Relaxed structures from a DFT study of AlHF adsorbed on Mo(110)

They can include metastable forms and reference structures, such as a clean host or a free molecule. Learned potentials proposed many of the starting structures, and made any amorphous part.

A slab (AlFHMo64), relaxed in rev-vdW-DF2 with the first 32 atoms held:
67
Lattice="10.9074 0 0 -3.6358 10.2836 0 0 0 22.5" pbc="T T F"
Mo 0 0 6
Mo 2.727 0 6
Mo 5.454 0 6
Mo 8.181 0 6
Mo -0.909 2.571 6
Mo 1.818 2.571 6
Mo 4.545 2.571 6
Mo 7.272 2.571 6
Mo -1.818 5.142 6
Mo 0.909 5.142 6
Mo 3.636 5.142 6
Mo 6.363 5.142 6
Mo -2.727 7.713 6
Mo 0 7.713 6
Mo 2.727 7.713 6
Mo 5.454 7.713 6
Mo 0.909 1.285 8.226
Mo 3.636 1.285 8.226
Mo 6.363 1.285 8.226
Mo 9.089 1.285 8.226
Mo 0 3.856 8.226
Mo 2.727 3.856 8.226
Mo 5.454 3.856 8.226
Mo 8.181 3.856 8.226
Mo -0.909 6.427 8.226
Mo 1.818 6.427 8.226
Mo 4.545 6.427 8.226
Mo 7.272 6.427 8.226
Mo -1.818 8.998 8.226
Mo 0.909 8.998 8.226
Mo 3.636 8.998 8.226
Mo 6.363 8.998 8.226
Mo 1.808 2.558 10.448
Mo 9.984 2.561 10.446
Mo 3.645 5.155 10.448
Mo 2.731 7.73 10.447
Mo 0.002 -0.001 10.471
Mo 5.451 0.003 10.46
Mo 8.18 0.001 10.461
Mo 4.537 2.576 10.478
Mo 7.268 2.573 10.46
Mo -1.818 5.142 10.46
Mo 0.915 5.138 10.455
Mo 6.366 5.138 10.466
Mo -2.723 7.71 10.476
Mo 0 7.713 10.46
Mo 5.455 7.711 10.471
Mo -0.904 10.282 10.467
Mo 0.923 1.28 12.601
Mo 3.652 1.258 12.613
Mo 6.375 1.276 12.602
Mo 9.097 1.293 12.593
Mo -0.034 3.853 12.582
Mo 5.485 3.85 12.613
Mo 8.173 3.865 12.616
Mo -0.884 6.41 12.645
Mo 4.554 6.416 12.601
Mo 7.285 6.431 12.603
Mo 1.81 6.46 12.583
Mo -1.817 8.985 12.603
Mo 0.899 9.003 12.616
Mo 3.631 8.989 12.593
Mo 6.354 9.005 12.614
Mo 2.76 3.833 12.685
H 2.985 3.67 14.478
Al 1.45 4.755 14.716
F 1.249 4.899 16.358

A slab (AlFHMo64), relaxed in rev-vdW-DF2 with the first 32 atoms held:
67
Lattice="10.9074 0 0 -3.6358 10.2836 0 0 0 22.5" pbc="T T F"
Mo 0 0 6
Mo 2.727 0 6
Mo 5.454 0 6
Mo 8.181 0 6
Mo -0.909 2.571 6
Mo 1.818 2.571 6
Mo 4.545 2.571 6
Mo 7.272 2.571 6
Mo -1.818 5.142 6
Mo 0.909 5.142 6
Mo 3.636 5.142 6
Mo 6.363 5.142 6
Mo -2.727 7.713 6
Mo 0 7.713 6
Mo 2.727 7.713 6
Mo 5.454 7.713 6
Mo 0.909 1.285 8.226
Mo 3.636 1.285 8.226
Mo 6.363 1.285 8.226
Mo 9.089 1.285 8.226
Mo 0 3.856 8.226
Mo 2.727 3.856 8.226
Mo 5.454 3.856 8.226
Mo 8.181 3.856 8.226
Mo -0.909 6.427 8.226
Mo 1.818 6.427 8.226
Mo 4.545 6.427 8.226
Mo 7.272 6.427 8.226
Mo -1.818 8.998 8.226
Mo 0.909 8.998 8.226
Mo 3.636 8.998 8.226
Mo 6.363 8.998 8.226
Mo 4.536 2.561 10.449
Mo -2.715 7.729 10.437
Mo -0.001 0.003 10.463
Mo 2.73 0.003 10.461
Mo 1.812 2.572 10.463
Mo 7.275 2.566 10.463
Mo 9.993 2.575 10.473
Mo -1.812 5.14 10.465
Mo 0.907 5.141 10.46
Mo 3.628 5.142 10.463
Mo 6.357 5.138 10.459
Mo 0.004 7.711 10.465
Mo 2.734 7.708 10.469
Mo 5.45 7.724 10.457
Mo 1.822 10.274 10.462
Mo 4.547 10.28 10.456
Mo 0.924 1.274 12.611
Mo 3.623 1.301 12.593
Mo 6.394 1.254 12.607
Mo 9.11 1.272 12.601
Mo 5.423 3.833 12.617
Mo -0.012 3.852 12.607
Mo 2.713 3.871 12.609
Mo -0.898 6.405 12.616
Mo 1.812 6.428 12.606
Mo 7.302 6.467 12.566
Mo -1.816 8.992 12.59
Mo 0.908 9.011 12.6
Mo 3.644 8.992 12.614
Mo 6.343 9.002 12.614
Mo 8.175 3.86 12.676
Mo 4.535 6.429 12.653
H 6.685 2.938 13.747
Al 6.248 5.354 14.663
F 6.301 5.182 16.315

A slab (AlFHMo64), relaxed in rev-vdW-DF2 with the first 32 atoms held:
67
Lattice="10.9074 0 0 -3.6358 10.2836 0 0 0 22.5" pbc="T T F"
Mo 0 0 6
Mo 2.727 0 6
Mo 5.454 0 6
Mo 8.181 0 6
Mo -0.909 2.571 6
Mo 1.818 2.571 6
Mo 4.545 2.571 6
Mo 7.272 2.571 6
Mo -1.818 5.142 6
Mo 0.909 5.142 6
Mo 3.636 5.142 6
Mo 6.363 5.142 6
Mo -2.727 7.713 6
Mo 0 7.713 6
Mo 2.727 7.713 6
Mo 5.454 7.713 6
Mo 0.909 1.285 8.226
Mo 3.636 1.285 8.226
Mo 6.363 1.285 8.226
Mo 9.089 1.285 8.226
Mo 0 3.856 8.226
Mo 2.727 3.856 8.226
Mo 5.454 3.856 8.226
Mo 8.181 3.856 8.226
Mo -0.909 6.427 8.226
Mo 1.818 6.427 8.226
Mo 4.545 6.427 8.226
Mo 7.272 6.427 8.226
Mo -1.818 8.998 8.226
Mo 0.909 8.998 8.226
Mo 3.636 8.998 8.226
Mo 6.363 8.998 8.226
Mo 8.19 0.012 10.44
Mo 0.901 5.129 10.44
Mo 5.451 0.005 10.462
Mo -0.909 2.571 10.46
Mo 1.82 2.569 10.464
Mo 4.542 2.574 10.459
Mo 7.266 2.575 10.463
Mo 3.64 5.134 10.46
Mo 6.356 5.146 10.475
Mo 9.084 5.146 10.464
Mo -0.006 7.714 10.462
Mo 2.731 7.709 10.451
Mo 5.463 7.712 10.459
Mo 8.176 7.715 10.458
Mo -3.634 10.282 10.465
Mo -0.903 10.28 10.478
Mo 0.866 1.315 12.602
Mo 3.616 1.289 12.625
Mo 6.351 1.284 12.606
Mo 9.075 1.287 12.597
Mo 2.743 3.84 12.614
Mo -0.005 3.869 12.597
Mo 5.445 3.854 12.602
Mo 8.19 3.85 12.606
Mo -0.911 6.439 12.604
Mo 1.803 6.393 12.587
Mo 7.269 6.438 12.602
Mo -1.827 9.016 12.626
Mo 3.663 9.023 12.586
Mo 6.385 8.988 12.615
Mo 4.527 6.439 12.659
Mo 0.955 8.965 12.67
H -0.353 9.892 13.735
Al 2.714 7.722 14.672
F 2.739 7.7 16.334
